Relaxed point defects in Sb8Se9S3 (P-1)

Each is one defect in a periodic cell, named by the atoms that it adds and removes. Nearby atoms may have rearranged, and its site needn't be the most stable one. Unless it was free, the lattice is the bulk crystal's, which may come from another functional.

One interstitial Mg atom (MgS12Sb32Se36, charge +1, atomic moments summing to 0.5 μB), relaxed in r2SCAN+rVV10:
81
Lattice="3.9864 -0.0752 11.9269 7.8904 11.5431 -0.0121 -7.9058 11.5371 0.0012" pbc="T T T"
Sb -4.967 9.507 0.308
Sb -0.96 9.528 0.323
Sb 2.888 9.541 0.324
Sb -0.937 21.02 0.362
S 2.956 4.291 0.564
Se -0.982 15.721 0.606
S 2.953 15.927 0.564
Se -1.017 4.231 0.656
S 0.968 10.769 1.409
S 0.98 22.296 1.391
Se -2.965 10.861 1.536
Sb -3.052 17.45 1.615
Sb 0.856 6.002 1.74
Sb -3.005 6.15 1.729
Se 4.906 10.787 1.682
Sb 1.158 17.519 1.697
Se -1.007 7.935 2.467
Se 2.897 7.9 2.471
Se -0.984 19.406 2.454
Se 2.945 19.506 2.491
Se 1.124 2.296 3.418
Se 4.922 13.925 3.388
Se -2.922 13.715 3.468
Se 0.892 13.784 3.462
Mg 4.922 8.912 3.674
Sb -4.906 11.891 4.226
Sb 2.957 12.125 4.209
Sb 6.946 12.16 4.193
Sb -0.975 11.818 4.262
Se -0.935 5.149 4.471
Se 3.071 5.12 4.503
Se -1.029 16.699 4.458
Se 2.899 16.689 4.489
Se 1.088 10.028 5.29
Se 0.897 21.584 5.281
S -2.97 10.125 5.408
S 5.011 10.581 5.394
Sb 0.96 3.69 5.696
Sb -2.927 15.194 5.656
Sb 0.975 15.313 5.677
Sb 4.953 15.291 5.657
Sb 3.176 7.465 6.144
Sb 6.776 7.512 6.229
Sb -0.925 7.667 6.297
Sb 2.937 19.281 6.303
S 6.965 13.225 6.395
S -0.981 12.82 6.514
Se 2.964 1.451 6.583
Se 2.947 13.164 6.587
Se 0.991 17.903 7.531
Se 4.928 17.968 7.513
Se 4.948 6.222 7.63
Se 0.977 6.334 7.565
Sb -2.887 11.161 7.637
Sb 1.015 11.034 7.675
Sb 8.843 11.01 7.678
Sb 4.925 11.051 7.838
Se 6.829 9.221 8.419
Se -0.954 9.275 8.443
Se 3.049 9.274 8.388
Se 2.908 20.87 8.463
Se 1.018 14.917 9.434
Se 5.025 14.967 9.437
Se 1.006 3.415 9.461
Se 4.961 3.377 9.49
Sb 2.972 16.738 10.14
Sb 3.011 5.222 10.188
Sb 7.01 5.254 10.245
Sb 7.009 16.884 10.2
Se -0.966 12.025 10.403
Se 6.98 11.989 10.453
S 3.017 12.133 10.545
S 10.847 12.099 10.571
Se 4.977 7.104 11.333
S 1.007 18.466 11.333
Se 4.943 18.686 11.319
S 1.026 7.019 11.375
Sb 4.935 1.791 11.615
Sb 1.054 13.361 11.621
Sb 4.941 13.405 11.58
Sb 8.95 13.408 11.585

One interstitial C atom (CS12Sb32Se36, charge +2), loosely relaxed in r2SCAN+rVV10:
81
Lattice="3.9864 -0.0752 11.9269 7.8904 11.5431 -0.0121 -7.9058 11.5371 0.0012" pbc="T T T"
Sb -4.949 9.495 0.307
Sb 2.853 9.559 0.313
Sb -0.987 21 0.339
Sb -0.983 9.585 0.39
Se -1.006 4.205 0.613
S 2.919 4.356 0.558
Se -1.006 15.74 0.644
S 2.921 15.894 0.558
S 0.951 10.803 1.448
S 0.991 22.261 1.362
Se 4.853 10.845 1.537
Se -3.015 10.904 1.582
Sb -3.063 6.089 1.678
Sb 0.954 6.187 1.737
Sb -3.084 17.633 1.675
Sb 0.963 17.706 1.734
Se -1.052 7.956 2.472
Se 2.916 7.973 2.502
Se -1.057 19.474 2.484
Se 2.943 19.507 2.498
Sb 7.074 12.399 3.135
Se 1.207 2.507 3.356
Se 1.078 13.632 3.48
Se -2.829 13.8 3.514
Se 4.941 13.883 3.475
Sb -0.95 11.851 4.25
Sb -4.776 12.086 4.23
Sb 3.107 11.837 4.301
Se -0.977 5.21 4.425
Se 3.033 5.131 4.506
Se -0.918 16.618 4.479
Se 3.001 16.598 4.52
C 7.484 11.861 5.22
Se 1.046 10.009 5.374
S -3.01 10.236 5.377
Se 8.661 10.429 5.395
S 4.884 9.912 5.522
Sb 0.99 3.999 5.736
Sb 1.034 15.127 5.669
Sb -2.924 15.319 5.747
Sb 5.02 15.389 5.727
Sb 6.991 7.534 6.251
Sb -0.982 7.795 6.264
Sb 3.066 7.911 6.262
Sb 2.931 19.158 6.303
S 7.003 12.775 6.522
S -0.933 12.858 6.52
Se 2.965 1.571 6.622
Se 3.059 12.983 6.633
Se 0.951 6.409 7.456
Se 5.003 6.392 7.496
Se 4.908 17.946 7.507
Sb -2.977 11.211 7.642
Se 1.042 17.825 7.568
Sb 0.914 11.17 7.735
Sb 4.915 10.88 7.773
Sb 8.867 11.083 8.042
Se -1.027 9.319 8.438
Se 2.962 20.85 8.427
Se 6.98 9.174 8.488
Se 2.923 9.245 8.563
Se 0.973 3.405 9.429
Se 4.98 3.433 9.419
Se 0.985 14.924 9.436
Se 4.963 14.958 9.429
Sb 2.956 5.228 10.191
Sb 2.934 16.724 10.193
Sb 6.982 16.826 10.245
Sb 6.97 5.292 10.253
Se -0.96 12.014 10.408
Se 6.924 12.017 10.419
S 10.851 12.143 10.527
S 2.959 12.14 10.572
S 1.009 6.977 11.342
Se 4.928 7.144 11.279
Se 4.93 18.713 11.297
S 0.996 18.542 11.359
Sb 4.916 1.889 11.542
Sb 1.009 13.385 11.631
Sb 4.881 13.449 11.579
Sb 8.92 13.396 11.605

One interstitial C atom (CS12Sb32Se36, charge +4), loosely relaxed in r2SCAN+rVV10:
81
Lattice="3.9864 -0.0752 11.9269 7.8904 11.5431 -0.0121 -7.9058 11.5371 0.0012" pbc="T T T"
Sb -4.783 9.61 0.246
Sb -0.69 20.822 0.23
Sb -0.898 9.522 0.271
Sb 2.882 9.52 0.255
S -4.696 15.615 0.461
S 3.035 15.998 0.529
Se -0.873 15.793 0.633
Se -0.929 4.303 0.718
S -6.807 10.73 1.286
S 1.014 10.76 1.371
Se -2.816 10.909 1.494
Sb -2.749 17.491 1.581
Sb -3.068 6.164 1.714
Se 4.814 10.749 1.76
Sb 1.174 17.734 1.768
Sb 0.701 6.053 1.885
Se -0.896 19.421 2.431
Se -0.997 7.994 2.48
Se 3.018 19.613 2.479
Se 3.159 8.208 2.705
C 4.358 9.557 3.181
Se 0.967 2.228 3.418
Se -3.009 13.742 3.446
Se 0.849 13.816 3.441
Se 4.872 13.888 3.388
Sb 6.885 12.033 4.119
Sb -4.973 11.899 4.211
Sb 2.81 12.232 4.194
Sb -1.109 11.846 4.3
Se -0.994 5.203 4.429
Se -1.1 16.719 4.425
Se 2.899 5.096 4.505
Se 2.865 16.713 4.477
S 4.89 9.795 4.741
Se 0.94 10.05 5.331
Se 0.857 21.558 5.268
S -3.056 10.161 5.452
Sb 0.895 3.731 5.634
Sb 0.859 15.408 5.638
Sb 4.879 15.364 5.622
Sb -3.047 15.216 5.654
Sb 2.941 7.619 6.273
Sb 6.825 7.678 6.327
Sb -1.033 7.796 6.314
S 6.76 12.866 6.391
Sb 2.921 19.363 6.364
Se 2.869 1.51 6.536
S -1.073 12.899 6.519
Se 2.89 13.138 6.632
Se 0.936 6.443 7.54
Se 4.879 17.926 7.507
Se 0.907 17.953 7.522
Se 4.862 6.317 7.565
Sb 8.589 11.134 7.611
Sb 0.76 11.143 7.674
Sb -3.114 11.181 7.706
Sb 4.568 11.389 8.195
Se 2.865 9.375 8.411
Se 6.687 9.358 8.421
Se -1.12 9.331 8.483
Se 2.819 20.92 8.497
Se 1.162 14.937 9.321
Se 1.16 3.515 9.424
Se 5.016 3.409 9.51
Se 5.166 14.985 9.482
Sb 3.123 16.764 10.118
Sb 3.205 5.309 10.198
Sb -0.761 16.754 10.198
Sb 7.181 16.927 10.201
S 3.344 12.03 10.397
Se -0.943 12.119 10.433
Se 7.159 12.004 10.528
S 10.854 12.144 10.631
S 1.109 18.486 11.302
Se 5.013 18.785 11.283
S 1.103 7.059 11.373
Se 5.179 7.049 11.46
Sb 5.095 13.348 11.589
Sb 0.923 13.649 11.611
Sb 9.048 13.583 11.569
Sb 4.941 1.8 11.661

One interstitial C atom (CS12Sb32Se36), relaxed in r2SCAN+rVV10:
81
Lattice="3.9864 -0.0752 11.9269 7.8904 11.5431 -0.0121 -7.9058 11.5371 0.0012" pbc="T T T"
Sb 3.876 9.055 0.135
Sb -4.859 9.612 0.332
Sb -0.897 9.658 0.319
S -4.97 15.58 0.417
Se -0.933 15.77 0.643
Se -0.925 4.233 0.671
S 2.932 16.006 0.682
C 5.897 9.457 0.965
S -6.784 10.766 1.45
S 0.817 10.937 1.479
Se -2.931 10.891 1.571
Sb 1.166 17.667 1.63
Sb -2.905 6.162 1.69
Sb 1.06 6.293 1.685
Se 5.187 11.096 1.816
Sb -2.81 17.526 1.769
Se -1.263 19.685 2.264
Se 3.069 8.056 2.411
Se -0.883 8.007 2.462
Se 3.028 19.518 2.473
Se 0.917 2.207 3.434
Se -3.018 13.766 3.449
Se 0.858 13.703 3.46
Se 4.845 13.798 3.514
Sb 2.917 11.918 4.245
Sb -5.017 11.963 4.21
Sb -1.1 11.865 4.267
Sb 6.753 11.951 4.31
Se -1.092 16.764 4.356
Se -1.076 5.128 4.475
Se 2.871 5.149 4.457
Se 2.87 16.642 4.482
Se 0.908 9.998 5.349
Se 0.884 21.574 5.33
S -3.072 10.135 5.439
S 4.841 10.253 5.444
Sb 0.902 3.723 5.622
Sb 0.869 15.284 5.569
Sb -3.038 15.369 5.587
Sb 4.867 15.307 5.735
Sb -1.069 7.72 6.315
Sb 6.806 7.765 6.305
Sb 2.853 19.3 6.28
Sb 2.905 7.76 6.378
S -1.082 12.85 6.541
Se 2.894 1.513 6.574
S 6.83 13.015 6.582
Se 2.812 13.074 6.591
Se 0.923 6.399 7.533
Se 4.872 6.352 7.54
Se 4.823 17.925 7.518
Se 0.868 17.955 7.482
Sb 0.813 11.125 7.703
Sb -3.021 11.167 7.662
Sb 4.84 11.219 7.714
Sb 8.736 11.167 7.679
Se 2.815 20.881 8.418
Se -1.112 9.282 8.479
Se 6.777 9.338 8.459
Se 2.894 9.359 8.492
Se 1.128 14.835 9.345
Se 4.892 3.321 9.38
Se 5.096 14.874 9.51
Se 1.007 3.34 9.568
Sb 3.17 16.57 10.083
Sb -0.938 16.665 10.144
Sb 2.952 5.231 10.223
Sb 6.961 16.748 10.226
Se 6.961 11.955 10.512
Se -0.895 12.063 10.462
S 3.085 12.079 10.524
S 10.74 12.12 10.6
Se 5.087 7.099 11.184
Se 4.98 18.639 11.215
S 1.106 6.994 11.348
S 0.954 18.254 11.326
Sb 3.625 21.437 11.502
Sb 1.131 13.408 11.583
Sb 5.14 2.13 11.681
Sb 8.859 13.307 11.78
Sb 4.968 12.972 11.899

One interstitial C atom (CS12Sb32Se36, charge +1, atomic moments summing to 0.6 μB), loosely relaxed in r2SCAN+rVV10:
81
Lattice="3.9864 -0.0752 11.9269 7.8904 11.5431 -0.0121 -7.9058 11.5371 0.0012" pbc="T T T"
Sb -4.931 9.492 0.299
Sb 2.855 9.55 0.309
Sb -0.975 21.003 0.319
Sb -0.974 9.583 0.389
Se -0.991 4.211 0.609
S 2.934 4.377 0.562
Se -1.001 15.76 0.647
S 2.934 15.89 0.561
S -6.884 10.721 1.359
S 0.961 10.804 1.445
Se 4.861 10.84 1.515
Se -2.996 10.904 1.577
Sb -3.047 6.085 1.679
Sb 0.969 6.177 1.744
Sb -3.07 17.641 1.682
Sb 0.972 17.713 1.738
Se -1.044 7.955 2.475
Se 2.924 7.98 2.503
Se -1.037 19.492 2.476
Se 2.959 19.512 2.493
Sb 7.077 12.369 3.129
Se 1.196 2.531 3.306
Se 1.082 13.625 3.489
Se -2.836 13.806 3.505
Se 4.932 13.85 3.465
Sb -4.829 12.086 4.218
Sb 3.062 11.832 4.31
Sb -0.996 11.852 4.272
Se -1.002 5.205 4.426
Se 3.047 5.154 4.522
Se -0.898 16.643 4.46
Se 3.011 16.59 4.523
C 7.423 11.747 5.144
Se 1.023 9.999 5.381
S -3.028 10.261 5.365
Se 8.698 10.361 5.369
S 4.858 9.874 5.581
Sb 1.009 15.171 5.65
Sb 0.995 3.939 5.688
Sb -2.904 15.332 5.722
Sb 5.019 15.336 5.713
Sb -0.992 7.731 6.278
Sb 6.962 7.677 6.317
Sb 3.064 7.927 6.346
Sb 2.938 19.16 6.314
S 6.911 12.641 6.496
S -0.941 12.866 6.524
Se 2.952 1.592 6.599
Se 3.039 12.96 6.645
Se 0.909 6.367 7.475
Se 5.004 6.402 7.536
Se 4.898 17.912 7.515
Sb -2.97 11.218 7.634
Se 1.03 17.851 7.552
Sb 4.947 11.005 7.76
Sb 0.921 11.107 7.763
Sb 8.853 11.125 7.956
Se -1.071 9.308 8.435
Se 2.961 20.877 8.397
Se 6.984 9.216 8.537
Se 2.876 9.255 8.616
Se 0.998 3.404 9.429
Se 4.998 3.438 9.434
Se 0.998 14.933 9.444
Se 4.966 14.956 9.436
Sb 2.979 5.236 10.18
Sb 6.982 5.304 10.249
Sb 2.947 16.731 10.189
Sb 7.007 16.821 10.242
Se -0.945 12.025 10.41
Se 6.926 12.037 10.422
S 10.869 12.154 10.525
S 2.966 12.149 10.582
S 1.019 6.977 11.344
Se 4.934 7.134 11.283
Se 4.95 18.718 11.298
S 1.008 18.558 11.365
Sb 4.927 1.882 11.557
Sb 1.021 13.391 11.642
Sb 8.936 13.401 11.606
Sb 4.897 13.45 11.594

One interstitial C atom (CS12Sb32Se36, charge +3, atomic moments summing to 0.5 μB), loosely relaxed in r2SCAN+rVV10:
81
Lattice="3.9864 -0.0752 11.9269 7.8904 11.5431 -0.0121 -7.9058 11.5371 0.0012" pbc="T T T"
Sb -0.897 9.53 0.275
Sb 2.898 9.491 0.257
Sb -4.841 9.608 0.279
Sb -0.778 20.984 0.282
S -4.72 15.618 0.453
S 3.069 15.97 0.527
Se -0.869 15.765 0.607
Se -0.908 4.331 0.729
S 1.041 10.738 1.38
S -6.831 10.768 1.37
Se -2.839 10.901 1.488
Sb -2.775 17.543 1.612
Sb -3.077 6.165 1.713
Se 4.924 10.73 1.734
Sb 1.131 17.705 1.739
Sb 0.713 6.105 1.896
Se -0.899 19.419 2.414
Se -1.014 8.013 2.489
Se 2.981 19.592 2.484
Se 3.262 8.172 2.663
C 4.384 9.6 3.18
Se 0.952 2.215 3.427
Se -3.016 13.749 3.446
Se 0.867 13.773 3.45
Se 4.873 13.84 3.394
Sb 6.865 11.991 4.148
Sb -4.971 11.903 4.211
Sb 2.82 12.127 4.218
Sb -1.118 11.855 4.285
Se -1.003 5.188 4.427
Se -1.095 16.704 4.403
Se 2.897 5.1 4.496
Se 2.88 16.685 4.47
S 4.856 9.859 4.789
Se 0.924 10.053 5.327
Se 0.875 21.55 5.284
S -3.06 10.172 5.445
Sb 0.894 3.724 5.626
Sb -3.043 15.244 5.65
Sb 4.878 15.31 5.608
Sb 0.864 15.39 5.619
Sb 2.942 7.651 6.244
Sb 6.819 7.719 6.271
Sb -1.044 7.768 6.323
S 6.768 12.869 6.408
Sb 2.915 19.338 6.368
Se 2.868 1.509 6.54
S -1.076 12.896 6.514
Se 2.888 13.118 6.634
Se 4.862 6.34 7.529
Se 0.947 6.452 7.532
Se 0.905 17.948 7.504
Se 4.884 17.913 7.521
Sb 8.604 11.119 7.631
Sb 0.752 11.142 7.677
Sb -3.115 11.185 7.699
Sb 4.575 11.393 8.191
Se 6.686 9.347 8.408
Se 2.868 9.376 8.399
Se -1.125 9.325 8.484
Se 2.822 20.91 8.492
Se 1.143 14.931 9.323
Se 1.189 3.517 9.424
Se 5.009 3.424 9.494
Se 5.178 14.974 9.458
Sb 3.136 16.773 10.13
Sb 3.17 5.297 10.199
Sb -0.748 16.765 10.194
Sb 7.121 16.967 10.222
S 3.361 12.024 10.401
Se -0.952 12.117 10.447
Se 7.177 12.011 10.523
S 10.873 12.123 10.639
S 1.127 18.473 11.294
Se 5.028 18.71 11.262
S 1.09 7.083 11.384
Se 5.193 7.098 11.475
Sb 4.945 1.828 11.649
Sb 5.103 13.376 11.577
Sb 9.047 13.591 11.566
Sb 0.914 13.676 11.623
